Relaxed surfaces of SnCa2O4 (Pbam)

Miller indices refer to the conventional cell with roughly a = 5.7 Å, b = 9.7 Å, c = 3.3 Å. A slab's termination, or an adsorbate's site, needn't be the most stable one. Unless it was free, the lattice is the bulk crystal's, which may come from another functional.

A (111) slab (12 Ca, 24 O and 6 Sn atoms), relaxed in r2SCAN+rVV10:
42
Lattice="6.5936 0 0 1.611 10.0718 0 0 0 22.2472" pbc="T T F"
O 1.711 2.739 7.51
O 4.534 4.114 7.847
Ca 2.848 7.836 7.847
Ca 6.092 2.511 7.974
O 1.964 9.864 7.967
O 7.252 7.41 8.224
Sn 2.642 4.128 8.514
O 4.37 1.049 8.555
Sn 6.733 9.305 8.627
Ca 5.519 5.948 8.719
Ca 2.097 0.932 8.894
O 4.743 8.55 8.95
O 3.125 6.007 9.177
O 7.26 4.592 9.386
O 6.783 1.804 10.144
O 2.857 3.186 10.335
Ca 1.283 6.743 10.49
O 6.938 9.115 10.663
Ca 4.543 1.711 10.816
O 5.627 6.574 11.022
Sn 0.88 3.442 11.124
Sn 4.983 8.478 11.124
O 2.728 0.31 11.225
Ca 3.811 5.173 11.432
O 3.027 7.841 11.584
Ca 0.478 0.141 11.757
O 5.497 3.698 11.912
O 1.571 5.08 12.103
O 1.095 2.292 12.861
O 5.229 0.877 13.07
O 5.222 8.406 13.297
Ca 6.257 5.952 13.353
Ca 2.835 0.936 13.528
Sn 3.232 7.651 13.62
Sn 5.713 2.756 13.733
O 3.985 5.835 13.692
O 2.713 9.546 14.023
Ca 2.262 4.373 14.273
O 1.407 7.092 14.28
O 3.821 2.77 14.401
Ca 7.117 9.12 14.401
O 6.643 4.145 14.737

A (111) slab with H added as an adsorbate (12 Ca, 1 H, 24 O and 6 Sn atoms, net moment 1 μB), relaxed in r2SCAN+rVV10 with the first 23 atoms held:
43
Lattice="6.5936 0 0 1.611 10.0718 0 0 0 22.2472" pbc="T T F"
O 1.711 2.739 6.26
O 4.534 4.114 6.597
Ca 2.848 7.836 6.597
Ca 6.092 2.511 6.724
O 1.964 9.864 6.717
O 7.252 7.41 6.974
O 4.37 1.049 7.305
Sn 2.642 4.128 7.264
Sn 6.733 9.305 7.377
Ca 5.519 5.948 7.469
Ca 2.097 0.932 7.644
O 4.743 8.55 7.7
O 3.125 6.007 7.927
O 7.26 4.592 8.136
O 6.783 1.804 8.894
O 2.857 3.186 9.085
Ca 1.283 6.743 9.24
O 6.938 9.115 9.413
Ca 4.543 1.711 9.566
O 5.627 6.574 9.772
Sn 0.88 3.442 9.874
Sn 4.983 8.478 9.874
O 2.728 0.31 9.975
Ca 3.84 5.134 10.194
O 3.034 7.826 10.322
Ca 0.479 0.119 10.48
O 5.55 3.68 10.8
O 1.585 5.094 10.851
O 5.174 0.801 11.664
O 1.164 2.367 11.651
Ca 6.26 6.024 12.018
O 5.229 8.378 12.04
Ca 2.846 0.939 12.273
Sn 3.232 7.657 12.361
O 4.003 5.841 12.466
Sn 5.77 2.555 12.601
O 2.721 9.557 12.723
Ca 2.316 4.375 12.966
O 1.403 7.117 13.017
O 3.827 2.792 13.15
Ca 7.135 9.181 13.143
O 6.656 4.326 13.602
H 6.137 4.445 14.403

A (111) slab with H added as an adsorbate (12 Ca, 1 H, 24 O and 6 Sn atoms, net moment 1 μB), relaxed in r2SCAN+rVV10 with the first 23 atoms held:
43
Lattice="6.5936 0 0 1.611 10.0718 0 0 0 22.2472" pbc="T T F"
O 1.711 2.739 6.26
O 4.534 4.114 6.597
Ca 2.848 7.836 6.597
Ca 6.092 2.511 6.724
O 1.964 9.864 6.717
O 7.252 7.41 6.974
O 4.37 1.049 7.305
Sn 2.642 4.128 7.264
Sn 6.733 9.305 7.377
Ca 5.519 5.948 7.469
Ca 2.097 0.932 7.644
O 4.743 8.55 7.7
O 3.125 6.007 7.927
O 7.26 4.592 8.136
O 6.783 1.804 8.894
O 2.857 3.186 9.085
Ca 1.283 6.743 9.24
O 6.938 9.115 9.413
Ca 4.543 1.711 9.566
O 5.627 6.574 9.772
Sn 0.88 3.442 9.874
Sn 4.983 8.478 9.874
O 2.728 0.31 9.975
Ca 3.842 5.13 10.187
O 3.029 7.843 10.315
Ca 0.477 0.13 10.476
O 5.532 3.635 10.809
O 1.581 5.09 10.839
O 1.246 2.318 11.597
O 5.159 0.886 11.736
Ca 6.225 5.958 12.091
O 5.213 8.412 12.055
Ca 2.855 0.885 12.284
Sn 3.224 7.658 12.348
O 3.969 5.836 12.429
Sn 5.969 2.6 12.639
O 2.703 9.56 12.709
Ca 2.202 4.496 13.008
O 1.411 7.098 13.026
Ca 7.134 9.165 13.153
O 3.713 2.747 13.472
O 6.645 4.259 13.506
H 4.007 2.832 14.386

A (111) slab (12 Ca, 24 O and 6 Sn atoms), relaxed in HSE06+D4 with the first 23 atoms held:
42
Lattice="6.5936 0 0 1.611 10.0718 0 0 0 22.2472" pbc="T T F"
O 1.711 2.739 6.26
O 4.534 4.114 6.597
Ca 2.848 7.836 6.597
Ca 6.092 2.511 6.724
O 1.964 9.864 6.717
O 7.252 7.41 6.974
O 4.37 1.049 7.305
Sn 2.642 4.128 7.264
Sn 6.733 9.305 7.377
Ca 5.519 5.948 7.469
Ca 2.097 0.932 7.644
O 4.743 8.55 7.7
O 3.125 6.007 7.927
O 7.26 4.592 8.136
O 6.783 1.804 8.894
O 2.857 3.186 9.085
Ca 1.283 6.743 9.24
O 6.938 9.115 9.413
Ca 4.543 1.711 9.566
O 5.627 6.574 9.772
Sn 0.88 3.442 9.874
Sn 4.983 8.478 9.874
O 2.728 0.31 9.975
Ca 3.815 5.172 10.177
O 3.03 7.85 10.327
Ca 0.48 0.151 10.499
O 5.499 3.693 10.653
O 1.574 5.075 10.843
O 1.086 2.296 11.6
O 5.233 0.89 11.819
O 5.217 8.404 12.035
Ca 6.26 5.953 12.104
Ca 2.831 0.946 12.27
O 3.984 5.848 12.433
Sn 3.232 7.655 12.351
Sn 5.709 2.763 12.467
O 2.72 9.54 12.763
Ca 2.268 4.373 13.01
O 1.413 7.104 13.011
O 3.825 2.772 13.139
Ca 7.122 9.12 13.113
O 6.649 4.134 13.471

A (111) slab with H added as an adsorbate (12 Ca, 1 H, 24 O and 6 Sn atoms, net moment 1 μB), relaxed in HSE06+D4 with the first 23 atoms held:
43
Lattice="6.5936 0 0 1.611 10.0718 0 0 0 22.2472" pbc="T T F"
O 1.711 2.739 6.26
O 4.534 4.114 6.597
Ca 2.848 7.836 6.597
Ca 6.092 2.511 6.724
O 1.964 9.864 6.717
O 7.252 7.41 6.974
O 4.37 1.049 7.305
Sn 2.642 4.128 7.264
Sn 6.733 9.305 7.377
Ca 5.519 5.948 7.469
Ca 2.097 0.932 7.644
O 4.743 8.55 7.7
O 3.125 6.007 7.927
O 7.26 4.592 8.136
O 6.783 1.804 8.894
O 2.857 3.186 9.085
Ca 1.283 6.743 9.24
O 6.938 9.115 9.413
Ca 4.543 1.711 9.566
O 5.627 6.574 9.772
Sn 0.88 3.442 9.874
Sn 4.983 8.478 9.874
O 2.728 0.31 9.975
Ca 3.844 5.133 10.188
O 3.036 7.837 10.313
Ca 0.48 0.128 10.471
O 5.553 3.676 10.789
O 1.587 5.089 10.841
O 1.156 2.371 11.64
O 5.174 0.811 11.658
Ca 6.261 6.027 12.017
O 5.223 8.374 12.028
Ca 2.841 0.949 12.261
Sn 3.23 7.661 12.339
O 3.999 5.856 12.454
Sn 5.765 2.563 12.587
O 2.728 9.552 12.713
Ca 2.328 4.375 12.951
O 1.409 7.132 12.997
O 3.827 2.788 13.143
Ca 7.138 9.182 13.107
O 6.671 4.327 13.595
H 6.181 4.423 14.414
